Relaxed crystal structures

Cu16Cd8Sn7MoTe32 (I-42m), relaxed in r2SCAN+rVV10:
{"group": "I-42m", "cell": {"a": 12.405, "c": 24.562}, "sites": [["Cu", "16j", 0.0001, 0.2506, 0.1248], ["Cu", "16j", 0.0014, 0.2484, 0.3757], ["Cd", "4d", 0, 0.5, 0.25], ["Cd", "4e", 0, 0, 0.2498], ["Cd", "8i", 0.2484, 0.2484, 0.4993], ["Sn", "2a", 0, 0, 0], ["Sn", "4c", 0, 0.5, 0], ["Sn", "8i", 0.2499, 0.2499, 0.7499], ["Mo", "2b", 0, 0, 0.5], ["Te", "8i", 0.1174, 0.1174, 0.4326], ["Te", "8i", 0.1247, 0.1247, 0.9289], ["Te", "8i", 0.1259, 0.1259, 0.1787], ["Te", "8i", 0.1256, 0.1256, 0.6788], ["Te", "16j", 0.1236, 0.3751, 0.5709], ["Te", "16j", 0.1255, 0.3732, 0.3214]]}

Cu16Cd8TiSn7Te32 (I-42m), relaxed in r2SCAN+rVV10:
{"group": "I-42m", "cell": {"a": 12.402, "c": 24.603}, "sites": [["Cu", "16j", 0, 0.2507, 0.3752], ["Cu", "16j", 0.0013, 0.2486, 0.8755], ["Cd", "4d", 0, 0.5, 0.25], ["Cd", "4e", 0, 0, 0.2504], ["Cd", "8i", 0.2487, 0.2487, 0.9997], ["Ti", "2a", 0, 0, 0], ["Sn", "2b", 0, 0, 0.5], ["Sn", "4c", 0, 0.5, 0], ["Sn", "8i", 0.2498, 0.2498, 0.2498], ["Te", "8i", 0.1175, 0.1175, 0.9331], ["Te", "8i", 0.1253, 0.1253, 0.1788], ["Te", "8i", 0.1248, 0.1248, 0.429], ["Te", "8i", 0.126, 0.126, 0.6786], ["Te", "16j", 0.1235, 0.3752, 0.071], ["Te", "16j", 0.1257, 0.3733, 0.8212]]}

Cu16Cd8TiSn7Te32 (I-42m), relaxed in r2SCAN:
{"group": "I-42m", "cell": {"a": 12.475, "c": 24.716}, "sites": [["Cu", "16j", 0.0001, 0.2507, 0.3751], ["Cu", "16j", 0.0011, 0.2486, 0.8755], ["Cd", "4d", 0, 0.5, 0.25], ["Cd", "4e", 0, 0, 0.2504], ["Cd", "8i", 0.2486, 0.2486, 0.9997], ["Ti", "2a", 0, 0, 0], ["Sn", "2b", 0, 0, 0.5], ["Sn", "4c", 0, 0.5, 0], ["Sn", "8i", 0.2498, 0.2498, 0.2498], ["Te", "8i", 0.1173, 0.1173, 0.9332], ["Te", "8i", 0.1255, 0.1255, 0.179], ["Te", "8i", 0.1246, 0.1246, 0.4291], ["Te", "8i", 0.1262, 0.1262, 0.6787], ["Te", "16j", 0.1233, 0.3755, 0.0709], ["Te", "16j", 0.1258, 0.3731, 0.8211]]}

Cu16Cd8Sn7SiTe32 (I-42m), relaxed in r2SCAN+rVV10:
{"group": "I-42m", "cell": {"a": 12.413, "c": 24.507}, "sites": [["Cu", "16j", 0.0003, 0.2461, 0.3773], ["Cu", "16j", 0.0012, 0.251, 0.1253], ["Cd", "4d", 0, 0.5, 0.25], ["Cd", "4e", 0, 0, 0.2495], ["Cd", "8i", 0.2478, 0.2478, 0.5002], ["Sn", "2a", 0, 0, 0], ["Sn", "4c", 0, 0.5, 0], ["Sn", "8i", 0.2497, 0.2497, 0.7498], ["Si", "2b", 0, 0, 0.5], ["Te", "8i", 0.1146, 0.1146, 0.5654], ["Te", "8i", 0.1252, 0.1252, 0.071], ["Te", "8i", 0.1257, 0.1257, 0.3208], ["Te", "8i", 0.1261, 0.1261, 0.8215], ["Te", "16j", 0.1239, 0.3712, 0.678], ["Te", "16j", 0.124, 0.3757, 0.929]]}

Cu16Cd8Sn7GeTe32 (I-42m), relaxed in r2SCAN+rVV10:
{"group": "I-42m", "cell": {"a": 12.43, "c": 24.559}, "sites": [["Cu", "16j", 0, 0.2473, 0.3767], ["Cu", "16j", 0.0008, 0.2506, 0.8748], ["Cd", "4d", 0, 0.5, 0.25], ["Cd", "4e", 0, 0, 0.2498], ["Cd", "8i", 0.2482, 0.2482, 0.4996], ["Sn", "2a", 0, 0, 0], ["Sn", "4c", 0, 0.5, 0], ["Sn", "8i", 0.2497, 0.2497, 0.2502], ["Ge", "2b", 0, 0, 0.5], ["Te", "8i", 0.1177, 0.1177, 0.4324], ["Te", "8i", 0.1248, 0.1248, 0.929], ["Te", "8i", 0.126, 0.126, 0.1787], ["Te", "8i", 0.126, 0.126, 0.6791], ["Te", "16j", 0.124, 0.3757, 0.0709], ["Te", "16j", 0.1246, 0.3721, 0.3217]]}

Cu16Cd8HfSn7Te32 (I-42m), relaxed in r2SCAN+rVV10:
{"group": "I-42m", "cell": {"a": 12.448, "c": 24.66}, "sites": [["Cu", "16j", 0.0001, 0.2502, 0.3751], ["Cu", "16j", 0.0002, 0.2506, 0.8746], ["Cd", "4d", 0, 0.5, 0.25], ["Cd", "4e", 0, 0, 0.2502], ["Cd", "8i", 0.2495, 0.2495, 0.5004], ["Hf", "2a", 0, 0, 0], ["Sn", "2b", 0, 0, 0.5], ["Sn", "4c", 0, 0.5, 0], ["Sn", "8i", 0.2498, 0.2498, 0.2498], ["Te", "8i", 0.122, 0.122, 0.9311], ["Te", "8i", 0.1242, 0.1242, 0.429], ["Te", "8i", 0.1255, 0.1255, 0.1788], ["Te", "8i", 0.126, 0.126, 0.6788], ["Te", "16j", 0.1236, 0.376, 0.0712], ["Te", "16j", 0.1259, 0.3738, 0.3208]]}

Cu16Cd8ZrSn7Te32 (I-42m), relaxed in r2SCAN+rVV10:
{"group": "I-42m", "cell": {"a": 12.438, "c": 24.659}, "sites": [["Cu", "16j", 0.0001, 0.25, 0.3752], ["Cu", "16j", 0.0003, 0.251, 0.1257], ["Cd", "4d", 0, 0.5, 0.25], ["Cd", "4e", 0, 0, 0.2501], ["Cd", "8i", 0.2496, 0.2496, 0.4997], ["Zr", "2a", 0, 0, 0], ["Sn", "2b", 0, 0, 0.5], ["Sn", "4c", 0, 0.5, 0], ["Sn", "8i", 0.2498, 0.2498, 0.7502], ["Te", "8i", 0.1231, 0.1231, 0.0698], ["Te", "8i", 0.1242, 0.1242, 0.571], ["Te", "8i", 0.126, 0.126, 0.3211], ["Te", "8i", 0.1256, 0.1256, 0.8212], ["Te", "16j", 0.1236, 0.3759, 0.9289], ["Te", "16j", 0.1255, 0.3735, 0.6793]]}
